Relaxed point defects in SbGaSe (Pbam)

Each is one defect in a periodic cell, named by the atoms that it adds and removes. Nearby atoms may have rearranged, and its site needn't be the most stable one. Unless it was free, the lattice is the bulk crystal's, which may come from another functional.

Sb in place of one Ga atom (Ga23Sb25Se24, charge +2), loosely relaxed in r2SCAN+rVV10:
72
Lattice="-10.3139 0 0 0 0 -11.7852 0 -16.3761 0" pbc="T T T"
Sb -3.471 -12.213 -11.77
Se -9.731 -10.231 -11.773
Sb -6.07 -6.543 -11.781
Sb -8.067 -15.964 -9.788
Ga -6.164 -14.166 -9.753
Se -1.766 -12.809 -9.793
Se -6.858 -11.813 -9.841
Ga -0.928 -10.459 -9.829
Ga -9.384 -5.956 -9.81
Se -3.398 -4.605 -9.835
Se -8.506 -3.663 -9.829
Ga -4.163 -2.275 -9.798
Sb -2.252 -0.484 -9.815
Sb -2.712 -8.524 -9.687
Sb -7.532 -7.806 -9.746
Sb -9.625 -14.534 -7.896
Ga -8.364 -12.193 -7.86
Sb -4.43 -9.939 -7.913
Sb -5.861 -6.475 -7.872
Ga -1.909 -4.169 -7.86
Se -5.681 -1.987 -7.855
Sb -0.684 -1.808 -7.861
Se -4.616 -14.423 -7.829
Ga -3.295 -12.344 -7.802
Se -9.778 -10.174 -7.849
Se -0.53 -6.203 -7.831
Ga -6.998 -4.065 -7.849
Sb -8.145 -15.885 -5.889
Ga -6.169 -14.134 -5.897
Se -1.764 -12.785 -5.874
Se -6.882 -11.774 -5.886
Ga -0.995 -10.449 -5.887
Sb -2.913 -8.648 -5.896
Sb -7.425 -7.756 -5.894
Ga -9.305 -5.922 -5.899
Se -3.403 -4.593 -5.898
Se -8.495 -3.614 -5.902
Ga -4.163 -2.258 -5.893
Sb -2.224 -0.479 -5.897
Se -4.62 -14.429 -3.956
Ga -3.324 -12.336 -3.98
Se -0.525 -6.2 -3.967
Sb -9.621 -14.54 -3.888
Ga -8.369 -12.193 -3.918
Se -9.782 -10.171 -3.92
Sb -4.446 -9.925 -3.893
Sb -5.87 -6.467 -3.906
Ga -1.911 -4.169 -3.932
Ga -7.009 -4.06 -3.939
Se -5.681 -1.991 -3.933
Sb -0.688 -1.809 -3.927
Sb -2.721 -8.503 -2.115
Sb -8.058 -15.972 -1.993
Ga -6.163 -14.169 -2.036
Se -1.799 -12.772 -1.96
Sb -7.532 -7.803 -2.039
Ga -9.382 -5.952 -1.981
Se -3.4 -4.61 -1.96
Se -8.509 -3.658 -1.963
Ga -4.163 -2.277 -1.986
Sb -2.255 -0.482 -1.986
Se -6.861 -11.82 -1.939
Ga -0.929 -10.43 -1.934
Sb -9.586 -14.666 -0.007
Se -4.672 -14.523 -0.001
Ga -8.365 -12.302 -0.001
Sb -4.49 -9.078 -0.009
Se -0.552 -6.221 -0.005
Ga -1.904 -4.153 -0.002
Ga -7.039 -3.988 -0.001
Se -5.657 -1.994 0.001
Sb -0.703 -1.783 -0.006

Sb in place of one Ga atom (Ga23Sb25Se24, charge -2), loosely relaxed in r2SCAN+rVV10:
72
Lattice="-10.3139 0 0 0 0 -11.7852 0 -16.3761 0" pbc="T T T"
Sb -5.858 -6.557 -11.775
Sb -4.529 -9.936 -11.746
Sb -0.723 -10.985 -10.495
Sb -8.263 -15.707 -9.852
Sb -2.628 -8.888 -9.906
Ga -6.245 -14.065 -9.772
Se -2.274 -13.132 -9.807
Sb -7.459 -7.861 -9.82
Ga -9.315 -6.014 -9.835
Se -3.302 -4.641 -9.838
Se -8.507 -3.688 -9.837
Ga -4.154 -2.337 -9.833
Sb -2.27 -0.509 -9.833
Se -6.856 -11.7 -9.707
Sb -9.74 -14.353 -7.866
Sb -4.312 -9.872 -7.871
Sb -5.832 -6.507 -7.87
Se -0.499 -6.228 -7.854
Ga -1.815 -4.154 -7.872
Ga -7.004 -4.13 -7.861
Se -5.675 -2.04 -7.882
Sb -0.654 -1.764 -7.878
Se -4.79 -14.411 -7.774
Ga -3.394 -12.351 -7.796
Ga -8.475 -11.988 -7.782
Se -9.686 -9.93 -7.559
Sb -8.269 -15.819 -5.919
Se -1.835 -12.731 -5.879
Sb -2.795 -8.619 -5.852
Ga -9.28 -5.984 -5.898
Se -3.313 -4.576 -5.918
Se -8.514 -3.642 -5.915
Ga -4.156 -2.271 -5.913
Sb -2.249 -0.465 -5.924
Ga -6.285 -14.126 -5.845
Se -6.939 -11.779 -5.81
Sb -7.36 -7.775 -5.839
Ga -0.893 -10.422 -5.748
Se -4.701 -14.472 -3.973
Sb -4.445 -9.911 -3.961
Sb -5.719 -6.333 -3.998
Ga -6.991 -4.045 -3.957
Sb -9.755 -14.471 -3.921
Ga -3.37 -12.348 -3.94
Ga -8.472 -12.128 -3.876
Se -0.498 -6.219 -3.945
Ga -1.839 -4.156 -3.938
Se -5.664 -1.959 -3.944
Sb -0.698 -1.753 -3.927
Se -9.938 -10.223 -3.655
Se -6.762 -11.801 -2.071
Sb -7.3 -7.773 -2.116
Ga -6.226 -14.17 -2.033
Se -2.022 -12.857 -1.956
Ga -9.252 -6.003 -2.009
Se -3.341 -4.602 -1.982
Se -8.486 -3.659 -1.981
Ga -4.166 -2.291 -1.969
Sb -2.277 -0.471 -1.957
Sb -8.26 -15.797 -1.923
Sb -2.91 -8.707 -1.922
Ga -1.069 -10.568 -1.408
Se -9.066 -9.55 -0.273
Se -0.479 -6.228 -0.052
Se -4.853 -14.506 -0.01
Sb -9.621 -14.17 -0.029
Ga -3.538 -12.423 -0.03
Ga -8.213 -11.822 -0.03
Ga -7.012 -4.159 -0.007
Ga -1.823 -4.169 -0.026
Se -5.68 -2.074 0
Sb -0.671 -1.766 -0.012

Sb in place of one Ga atom (Ga23Sb25Se24, charge -4), loosely relaxed in r2SCAN+rVV10:
72
Lattice="-10.3139 0 0 0 0 -11.7852 0 -16.3761 0" pbc="T T T"
Sb -5.829 -6.483 -11.759
Sb -9.544 -14.823 -11.737
Se -4.783 -14.492 -11.711
Ga -3.43 -12.402 -11.71
Ga -8.724 -12.194 -11.668
Sb -4.592 -9.986 -11.718
Sb -0.421 -10.577 -10.821
Sb -2.885 -8.701 -9.875
Sb -7.511 -7.885 -9.938
Ga -9.294 -5.967 -9.88
Se -8.518 -3.627 -9.857
Se -1.976 -12.962 -9.813
Se -3.311 -4.572 -9.845
Ga -4.13 -2.267 -9.838
Sb -2.289 -0.405 -9.818
Sb -8.071 -16.005 -9.659
Ga -6.222 -14.16 -9.7
Se -7.019 -11.871 -9.713
Sb -5.761 -6.374 -7.972
Ga -3.276 -12.328 -7.855
Sb -4.416 -9.926 -7.866
Se -0.481 -6.199 -7.886
Ga -6.986 -4.069 -7.883
Ga -1.807 -4.134 -7.895
Se -5.652 -1.968 -7.88
Sb -0.674 -1.735 -7.903
Sb -9.703 -14.539 -7.847
Se -4.69 -14.411 -7.73
Ga -8.528 -12.131 -7.748
Se -9.787 -10.102 -7.588
Sb -8.213 -15.899 -5.854
Sb -7.267 -7.659 -5.941
Ga -9.257 -5.94 -5.934
Se -3.298 -4.571 -5.944
Se -8.532 -3.577 -5.945
Ga -4.126 -2.259 -5.943
Sb -2.234 -0.442 -5.926
Ga -6.24 -14.175 -5.827
Se -1.822 -12.781 -5.833
Se -7.013 -11.866 -5.761
Sb -2.886 -8.696 -5.824
Ga -0.942 -10.475 -5.727
Sb -5.685 -6.215 -4.062
Sb -4.567 -10.01 -3.959
Se -0.47 -6.197 -3.965
Ga -1.839 -4.148 -3.954
Ga -7.021 -3.971 -3.987
Se -5.642 -1.92 -3.99
Se -4.72 -14.484 -3.912
Ga -3.39 -12.397 -3.921
Sb -0.712 -1.74 -3.921
Sb -9.691 -14.624 -3.809
Ga -8.5 -12.239 -3.785
Se -9.914 -10.253 -3.644
Sb -7.231 -7.669 -2.161
Sb -8.043 -16.051 -1.982
Ga -9.232 -5.963 -2.007
Se -3.36 -4.563 -2.004
Se -8.499 -3.588 -2.006
Ga -4.164 -2.253 -1.995
Sb -2.305 -0.41 -1.993
Ga -6.228 -14.186 -1.907
Se -2.009 -12.876 -1.946
Se -7 -11.893 -1.86
Sb -3.037 -8.758 -1.95
Ga -1.129 -10.575 -1.613
Se -9.029 -8.926 -0.28
Se -0.501 -6.142 -0.074
Ga -7.023 -4.109 -0.028
Ga -1.818 -4.07 -0.038
Se -5.666 -2.026 -0.012
Sb -0.698 -1.647 -0.017

Sb in place of one Ga atom (Ga23Sb25Se24, charge +1, atomic moments summing to 0.6 μB), relaxed in r2SCAN+rVV10:
72
Lattice="-10.3139 0 0 0 0 -11.7852 0 -16.3761 0" pbc="T T T"
Se -9.715 -10.211 -11.778
Sb -3.515 -12.278 -11.637
Se -6.853 -11.861 -9.861
Sb -8.124 -15.975 -9.775
Ga -6.171 -14.233 -9.81
Ga -0.887 -10.424 -9.804
Sb -7.471 -7.762 -9.807
Ga -9.353 -5.939 -9.82
Se -3.399 -4.587 -9.833
Se -8.543 -3.626 -9.82
Ga -4.188 -2.26 -9.819
Sb -2.272 -0.47 -9.826
Se -1.643 -12.783 -9.721
Sb -2.728 -8.549 -9.729
Sb -9.631 -14.54 -7.855
Se -4.615 -14.428 -7.861
Ga -8.354 -12.204 -7.859
Sb -4.417 -9.964 -7.931
Sb -5.867 -6.452 -7.867
Se -0.53 -6.203 -7.852
Ga -1.903 -4.158 -7.862
Ga -7.033 -4.053 -7.861
Se -5.696 -1.984 -7.859
Sb -0.712 -1.782 -7.861
Ga -3.257 -12.361 -7.808
Se -9.721 -10.15 -7.823
Sb -8.112 -15.9 -5.88
Ga -6.142 -14.144 -5.902
Se -6.87 -11.793 -5.882
Ga -0.96 -10.442 -5.881
Sb -2.887 -8.643 -5.941
Sb -7.429 -7.744 -5.894
Ga -9.317 -5.922 -5.907
Se -3.397 -4.588 -5.9
Se -8.519 -3.607 -5.906
Ga -4.181 -2.261 -5.896
Sb -2.266 -0.466 -5.903
Se -1.779 -12.766 -5.832
Se -0.518 -6.19 -3.961
Sb -9.644 -14.551 -3.916
Se -4.617 -14.414 -3.945
Ga -3.338 -12.305 -3.927
Ga -8.367 -12.219 -3.917
Se -9.756 -10.186 -3.912
Sb -4.431 -9.878 -3.917
Sb -5.878 -6.441 -3.915
Ga -1.902 -4.153 -3.936
Ga -7.044 -4.047 -3.932
Se -5.695 -1.986 -3.935
Sb -0.708 -1.781 -3.937
Sb -2.7 -8.468 -2.129
Sb -8.113 -15.988 -2.008
Ga -6.185 -14.226 -2.024
Sb -7.484 -7.756 -1.989
Ga -9.36 -5.93 -1.973
Se -3.397 -4.584 -1.97
Se -8.548 -3.619 -1.977
Ga -4.186 -2.257 -1.971
Sb -2.266 -0.47 -1.979
Se -1.856 -12.721 -1.882
Se -6.858 -11.862 -1.936
Ga -0.935 -10.403 -1.931
Sb -4.392 -9.335 -0.076
Sb -9.611 -14.661 -0.009
Se -4.746 -14.724 -0.038
Ga -8.386 -12.3 -0.008
Sb -5.937 -6.465 -0.005
Se -0.547 -6.21 -0.004
Ga -1.905 -4.151 -0.004
Ga -7.06 -4.023 -0.004
Se -5.696 -1.982 -0.003
Sb -0.714 -1.775 -0.003

Sb in place of one Ga atom (Ga23Sb25Se24, charge -1, atomic moments summing to 0.5 μB), loosely relaxed in r2SCAN+rVV10:
72
Lattice="-10.3139 0 0 0 0 -11.7852 0 -16.3761 0" pbc="T T T"
Sb -9.652 -14.322 -11.734
Ga -3.4 -12.361 -11.721
Sb -4.477 -9.931 -11.724
Sb -0.766 -11.05 -10.16
Sb -7.457 -7.794 -9.851
Ga -9.324 -5.965 -9.86
Se -3.319 -4.632 -9.868
Se -8.512 -3.646 -9.864
Ga -4.16 -2.322 -9.863
Sb -2.266 -0.509 -9.858
Sb -8.157 -15.794 -9.816
Ga -6.204 -14.072 -9.784
Sb -2.679 -8.903 -9.785
Se -2.304 -13.199 -9.658
Se -6.898 -11.721 -9.749
Sb -5.851 -6.491 -7.901
Se -0.501 -6.225 -7.883
Ga -1.832 -4.157 -7.899
Ga -7.017 -4.099 -7.897
Se -5.677 -2.027 -7.906
Sb -0.669 -1.769 -7.893
Sb -9.65 -14.465 -7.819
Ga -8.421 -12.086 -7.77
Sb -4.429 -9.929 -7.809
Se -4.829 -14.464 -7.726
Ga -3.481 -12.398 -7.696
Se -9.649 -9.996 -7.622
Se -3.341 -4.576 -5.951
Ga -0.957 -10.431 -5.871
Sb -7.381 -7.761 -5.883
Ga -9.295 -5.962 -5.923
Se -8.513 -3.63 -5.942
Ga -4.16 -2.261 -5.94
Sb -2.253 -0.457 -5.943
Sb -8.215 -15.871 -5.813
Ga -6.257 -14.144 -5.761
Se -1.828 -12.749 -5.849
Se -6.924 -11.796 -5.785
Sb -2.852 -8.627 -5.849
Sb -5.758 -6.356 -4.007
Se -0.509 -6.21 -3.969
Ga -1.862 -4.152 -3.973
Ga -6.997 -4.033 -3.983
Se -5.662 -1.957 -3.967
Sb -0.706 -1.76 -3.956
Sb -9.76 -14.495 -3.876
Se -4.636 -14.416 -3.881
Ga -3.274 -12.319 -3.859
Ga -8.476 -12.159 -3.875
Se -9.835 -10.128 -3.899
Sb -4.425 -9.912 -3.887
Sb -7.34 -7.748 -2.107
Ga -6.21 -14.143 -1.977
Se -6.842 -11.79 -2.021
Ga -9.279 -5.97 -2.025
Se -3.353 -4.587 -2.01
Se -8.5 -3.635 -2.015
Ga -4.16 -2.269 -1.996
Sb -2.261 -0.458 -1.983
Sb -8.227 -15.815 -1.897
Se -1.806 -12.696 -1.853
Sb -2.888 -8.627 -1.888
Ga -0.914 -10.367 -1.843
Se -9.36 -9.75 -0.336
Se -0.492 -6.221 -0.061
Ga -1.838 -4.16 -0.052
Se -4.766 -14.439 -0.011
Ga -8.331 -11.966 -0.024
Sb -5.865 -6.502 -0.028
Ga -7.023 -4.105 -0.043
Se -5.679 -2.036 -0.032
Sb -0.673 -1.769 -0.036

Sb in place of one Ga atom (Ga23Sb25Se24, charge -3, atomic moments summing to 0.5 μB), loosely relaxed in r2SCAN+rVV10:
72
Lattice="-10.3139 0 0 0 0 -11.7852 0 -16.3761 0" pbc="T T T"
Sb -5.842 -6.493 -11.759
Sb -9.59 -14.717 -11.745
Se -4.801 -14.485 -11.713
Ga -3.442 -12.416 -11.718
Sb -4.579 -9.987 -11.72
Ga -8.621 -12.151 -11.62
Sb -0.446 -10.632 -10.839
Sb -2.758 -8.748 -9.931
Sb -7.491 -7.886 -9.9
Ga -9.292 -5.984 -9.869
Se -8.517 -3.642 -9.852
Se -1.992 -13.017 -9.829
Se -3.291 -4.586 -9.848
Ga -4.136 -2.285 -9.835
Sb -2.285 -0.434 -9.829
Sb -8.114 -15.945 -9.686
Ga -6.235 -14.131 -9.707
Se -7.003 -11.82 -9.685
Sb -5.768 -6.383 -7.952
Ga -3.252 -12.353 -7.861
Sb -4.327 -9.928 -7.911
Se -0.481 -6.21 -7.88
Ga -6.984 -4.066 -7.88
Ga -1.799 -4.138 -7.888
Se -5.656 -1.97 -7.885
Sb -0.67 -1.737 -7.896
Sb -9.717 -14.516 -7.827
Se -4.713 -14.389 -7.747
Ga -8.55 -12.107 -7.729
Se -9.816 -10.085 -7.593
Sb -8.207 -15.89 -5.855
Sb -7.279 -7.67 -5.933
Ga -9.258 -5.943 -5.932
Se -3.302 -4.568 -5.943
Se -8.522 -3.586 -5.947
Ga -4.131 -2.256 -5.939
Sb -2.238 -0.443 -5.924
Ga -6.255 -14.143 -5.829
Se -1.834 -12.781 -5.828
Se -7.021 -11.831 -5.758
Sb -2.885 -8.683 -5.824
Ga -0.952 -10.468 -5.718
Sb -5.686 -6.236 -4.058
Sb -4.587 -10.004 -3.98
Se -0.472 -6.202 -3.968
Ga -1.835 -4.151 -3.96
Ga -7.007 -3.98 -3.989
Se -5.642 -1.924 -3.979
Se -4.75 -14.468 -3.899
Ga -3.409 -12.388 -3.923
Sb -0.706 -1.747 -3.928
Sb -9.696 -14.612 -3.821
Ga -8.519 -12.222 -3.788
Se -9.923 -10.235 -3.641
Sb -7.246 -7.671 -2.161
Sb -8.08 -16.013 -1.952
Sb -3.051 -8.746 -1.975
Ga -9.234 -5.957 -2.02
Se -3.344 -4.572 -2
Se -8.481 -3.598 -2
Ga -4.163 -2.263 -1.99
Sb -2.294 -0.429 -1.986
Ga -6.248 -14.166 -1.906
Se -2.026 -12.868 -1.947
Se -7.012 -11.862 -1.851
Ga -1.153 -10.563 -1.638
Se -8.976 -9.045 -0.263
Se -0.484 -6.168 -0.08
Ga -7.018 -4.112 -0.016
Ga -1.811 -4.108 -0.042
Se -5.663 -2.035 -0.009
Sb -0.696 -1.69 -0.019

Se in place of one Ga atom (Ga23Sb24Se25, charge +1), loosely relaxed in r2SCAN+rVV10:
72
Lattice="-10.3139 0 0 0 0 -11.7852 0 -16.3761 0" pbc="T T T"
Ga -8.444 -12.24 -11.778
Sb -5.93 -6.456 -11.778
Se -0.574 -6.216 -11.783
Ga -1.909 -4.145 -11.781
Ga -7.061 -4.034 -11.781
Sb -0.722 -1.764 -11.773
Sb -9.618 -14.624 -11.749
Sb -4.597 -9.606 -11.674
Ga -1.019 -10.601 -9.861
Sb -8 -15.894 -9.806
Ga -6.126 -14.03 -9.81
Se -1.657 -12.901 -9.763
Se -6.955 -11.731 -9.823
Sb -7.494 -7.749 -9.808
Ga -9.388 -5.939 -9.814
Se -3.405 -4.575 -9.819
Se -8.539 -3.636 -9.813
Ga -4.208 -2.254 -9.812
Sb -2.311 -0.442 -9.834
Sb -2.785 -8.658 -9.733
Sb -9.671 -14.479 -7.957
Ga -3.143 -12.428 -7.92
Ga -8.462 -12.108 -7.877
Se -9.816 -10.079 -7.898
Sb -4.399 -10.061 -7.87
Sb -5.871 -6.492 -7.853
Ga -1.904 -4.132 -7.855
Sb -0.733 -1.737 -7.863
Se -4.661 -14.395 -7.834
Se -0.559 -6.194 -7.841
Ga -7.038 -4.09 -7.846
Se -5.724 -2.001 -7.839
Se -1.639 -12.831 -5.966
Sb -8.247 -15.826 -5.913
Ga -6.215 -14.09 -5.899
Se -6.928 -11.729 -5.924
Ga -0.983 -10.443 -5.94
Sb -2.937 -8.704 -5.857
Sb -7.45 -7.774 -5.89
Ga -9.352 -5.959 -5.883
Se -3.396 -4.57 -5.894
Se -8.52 -3.652 -5.879
Ga -4.201 -2.255 -5.883
Sb -2.29 -0.45 -5.881
Se -4.684 -14.443 -3.953
Ga -3.117 -12.524 -4.002
Sb -9.614 -14.285 -3.864
Ga -8.377 -11.96 -3.943
Sb -4.398 -10.188 -3.941
Se -9.838 -10.03 -3.933
Sb -5.865 -6.509 -3.909
Se -0.566 -6.215 -3.93
Ga -7.028 -4.103 -3.921
Ga -1.899 -4.145 -3.928
Se -5.719 -2.015 -3.923
Sb -0.714 -1.76 -3.921
Se -1.393 -13.111 -2.277
Sb -8.147 -15.87 -2.023
Ga -6.2 -14.073 -2.009
Ga -0.929 -10.697 -1.97
Sb -2.849 -8.867 -1.982
Sb -7.488 -7.76 -1.96
Ga -9.384 -5.95 -1.963
Se -3.393 -4.596 -1.965
Se -8.538 -3.645 -1.972
Ga -4.201 -2.276 -1.969
Sb -2.295 -0.475 -1.956
Se -6.964 -11.735 -1.947
Se -3.67 -11.95 -0.721
Se -4.643 -14.163 -0.061
Se -9.823 -10.223 -0.021
Se -5.712 -1.974 -0.004

Se in place of one Ga atom (Ga23Sb24Se25, charge +3), loosely relaxed in r2SCAN+rVV10:
72
Lattice="-10.3139 0 0 0 0 -11.7852 0 -16.3761 0" pbc="T T T"
Sb -9.69 -14.413 -11.75
Sb -4.374 -10.052 -11.755
Se -4.73 -14.397 -11.717
Ga -3.193 -12.46 -11.655
Ga -8.448 -12.058 -11.74
Sb -7.393 -7.789 -9.894
Ga -9.323 -5.996 -9.868
Se -3.374 -4.624 -9.863
Ga -4.136 -2.285 -9.857
Sb -2.197 -0.49 -9.862
Sb -8.22 -15.782 -9.762
Ga -6.231 -14.01 -9.768
Se -1.685 -12.79 -9.792
Se -6.965 -11.649 -9.771
Se -0.43 -9.442 -9.832
Sb -2.979 -8.526 -9.839
Se -8.507 -3.665 -9.845
Ga -3.176 -12.43 -7.918
Sb -4.336 -10.014 -7.859
Sb -5.861 -6.522 -7.893
Se -0.524 -6.253 -7.9
Ga -1.878 -4.202 -7.895
Ga -6.987 -4.08 -7.899
Se -5.655 -2.014 -7.892
Sb -0.659 -1.833 -7.89
Se -4.709 -14.378 -7.841
Sb -9.677 -14.333 -7.818
Ga -8.41 -11.987 -7.771
Se -9.582 -9.843 -7.451
Sb -8.197 -15.83 -5.89
Ga -6.201 -14.083 -5.869
Se -1.77 -12.746 -5.862
Sb -7.436 -7.831 -5.93
Ga -9.333 -5.998 -5.942
Se -3.359 -4.621 -5.926
Se -8.492 -3.694 -5.941
Ga -4.142 -2.286 -5.93
Sb -2.207 -0.485 -5.932
Se -6.889 -11.721 -5.813
Ga -1.002 -10.391 -5.774
Sb -2.926 -8.612 -5.848
Sb -5.848 -6.462 -3.982
Se -0.494 -6.281 -3.957
Ga -1.848 -4.213 -3.975
Ga -6.998 -4.053 -3.961
Se -5.668 -1.99 -3.971
Sb -0.657 -1.831 -3.963
Sb -9.652 -14.465 -3.889
Se -4.717 -14.448 -3.89
Ga -3.323 -12.427 -3.908
Ga -8.418 -12.112 -3.869
Sb -4.461 -10.008 -3.923
Se -9.806 -10.081 -3.838
Ga -1.089 -10.456 -2.006
Sb -2.956 -8.631 -1.959
Sb -7.332 -7.793 -1.996
Ga -9.282 -5.989 -2.004
Se -3.376 -4.621 -2.031
Se -8.489 -3.665 -1.991
Ga -4.156 -2.283 -2.008
Sb -2.208 -0.503 -1.999
Sb -8.189 -15.861 -1.904
Ga -6.211 -14.092 -1.903
Se -1.813 -12.801 -1.937
Se -6.924 -11.734 -1.908
Se -9.717 -9.939 -0.268
Se -0.505 -6.263 -0.06
Ga -1.888 -4.226 -0.054
Sb -5.826 -6.429 -0.019
Ga -7.001 -4.029 -0.01
Se -5.652 -1.985 -0.032
Sb -0.666 -1.854 -0.033

Se in place of one Ga atom (Ga23Sb24Se25, charge -1), loosely relaxed in r2SCAN+rVV10:
72
Lattice="-10.3139 0 0 0 0 -11.7852 0 -16.3761 0" pbc="T T T"
Ga -3.437 -12.397 -11.773
Sb -5.86 -6.517 -11.76
Ga -7.012 -4.115 -11.783
Se -5.677 -2.039 -11.782
Sb -4.401 -9.914 -11.682
Se -0.865 -11.319 -10.457
Sb -2.314 -9.173 -9.87
Sb -8.194 -15.765 -9.798
Ga -6.241 -14.041 -9.795
Se -6.942 -11.695 -9.783
Sb -7.471 -7.802 -9.815
Ga -9.33 -5.966 -9.822
Se -3.314 -4.629 -9.83
Se -8.505 -3.652 -9.823
Ga -4.167 -2.323 -9.823
Sb -2.273 -0.514 -9.818
Se -2.269 -13.222 -9.722
Sb -9.715 -14.378 -7.859
Sb -4.246 -9.92 -7.929
Sb -5.848 -6.51 -7.872
Ga -7.008 -4.111 -7.858
Ga -1.833 -4.148 -7.858
Se -5.676 -2.032 -7.865
Sb -0.663 -1.761 -7.855
Se -4.81 -14.417 -7.766
Ga -8.522 -11.97 -7.825
Se -0.513 -6.218 -7.848
Ga -3.384 -12.406 -7.725
Se -9.695 -9.886 -7.642
Sb -8.25 -15.799 -5.88
Se -6.933 -11.739 -5.858
Ga -0.921 -10.371 -5.883
Ga -9.295 -5.971 -5.892
Se -3.34 -4.574 -5.904
Se -8.503 -3.642 -5.904
Ga -4.158 -2.261 -5.899
Sb -2.253 -0.451 -5.909
Ga -6.277 -14.084 -5.826
Se -1.793 -12.711 -5.844
Sb -2.85 -8.607 -5.846
Sb -7.38 -7.775 -5.85
Sb -9.745 -14.448 -3.899
Se -4.667 -14.402 -3.94
Ga -3.309 -12.312 -3.897
Ga -8.435 -12.118 -3.917
Se -9.823 -10.112 -3.882
Sb -4.463 -9.915 -3.929
Sb -5.783 -6.384 -3.943
Se -0.502 -6.21 -3.931
Ga -1.852 -4.151 -3.932
Ga -7 -4.045 -3.933
Se -5.669 -1.967 -3.934
Sb -0.701 -1.753 -3.921
Sb -8.209 -15.82 -1.957
Ga -6.22 -14.13 -2.02
Se -6.83 -11.77 -2.026
Sb -7.365 -7.752 -2.03
Ga -9.288 -5.96 -1.977
Se -3.342 -4.585 -1.968
Se -8.496 -3.635 -1.967
Ga -4.163 -2.272 -1.965
Sb -2.27 -0.451 -1.957
Se -1.857 -12.725 -1.91
Ga -0.935 -10.405 -1.892
Sb -2.899 -8.648 -1.931
Se -9.496 -9.842 -0.249
Ga -8.34 -11.994 -0.058
Se -4.818 -14.457 -0.03
Sb -9.643 -14.361 -0.002
Se -0.5 -6.205 -0.024
Ga -1.833 -4.141 -0.01
Sb -0.673 -1.746 -0.004

Se in place of one Ga atom (Ga23Sb24Se25, charge -3), loosely relaxed in r2SCAN+rVV10:
72
Lattice="-10.3139 0 0 0 0 -11.7852 0 -16.3761 0" pbc="T T T"
Se -4.695 -14.838 -11.778
Ga -8.418 -12.294 -11.781
Se -9.737 -10.229 -11.776
Sb -4.323 -9.277 -11.778
Sb -0.737 -1.713 -11.782
Ga -6.103 -14.262 -9.902
Ga -4.204 -2.229 -9.854
Sb -8.128 -15.936 -9.77
Se -6.934 -11.922 -9.809
Ga -0.954 -10.601 -9.833
Sb -7.468 -7.732 -9.824
Ga -9.346 -5.89 -9.813
Se -3.388 -4.553 -9.829
Se -8.601 -3.556 -9.789
Sb -2.326 -0.395 -9.841
Se -1.519 -12.902 -9.682
Sb -2.602 -8.566 -9.626
Ga -3.125 -12.418 -7.964
Sb -4.377 -10.062 -7.992
Se -4.592 -14.424 -7.885
Ga -8.424 -12.281 -7.853
Sb -5.867 -6.434 -7.874
Ga -1.899 -4.082 -7.851
Ga -7.045 -4.036 -7.879
Se -5.694 -1.982 -7.882
Sb -9.634 -14.642 -7.763
Se -9.733 -10.189 -7.827
Se -0.525 -6.132 -7.83
Sb -0.764 -1.682 -7.84
Sb -7.917 -15.994 -5.911
Ga -6.06 -14.162 -5.886
Se -1.794 -12.768 -5.873
Se -6.897 -11.86 -5.884
Ga -0.957 -10.469 -5.889
Sb -2.971 -8.761 -5.889
Sb -7.44 -7.722 -5.905
Ga -9.311 -5.87 -5.899
Se -3.404 -4.553 -5.897
Se -8.499 -3.565 -5.903
Ga -4.205 -2.23 -5.896
Sb -2.351 -0.383 -5.889
Sb -9.623 -14.668 -4.04
Se -9.732 -10.18 -3.954
Se -0.519 -6.137 -3.969
Se -4.599 -14.42 -3.88
Ga -8.443 -12.29 -3.926
Sb -5.878 -6.439 -3.915
Ga -1.895 -4.086 -3.937
Ga -7.051 -4.039 -3.916
Se -5.703 -1.981 -3.917
Sb -0.75 -1.689 -3.942
Ga -3.123 -12.416 -3.778
Sb -4.361 -10.055 -3.783
Se -1.468 -12.901 -2.096
Sb -2.602 -8.545 -2.135
Sb -8.128 -15.942 -2.006
Se -6.953 -11.931 -1.967
Sb -7.471 -7.739 -1.969
Ga -9.348 -5.898 -1.977
Se -3.39 -4.557 -1.972
Se -8.603 -3.565 -2.009
Sb -2.317 -0.403 -1.957
Ga -6.108 -14.265 -1.869
Ga -0.95 -10.587 -1.939
Ga -4.205 -2.232 -1.948
Sb -9.651 -14.641 -0.003
Se -4.164 -11.723 -0.038
Sb -5.93 -6.393 -0.002
Se -0.54 -6.161 -0.003
Ga -1.9 -4.104 -0.004
Ga -7.123 -4.01 -0.003
Se -5.743 -1.972 -0.01
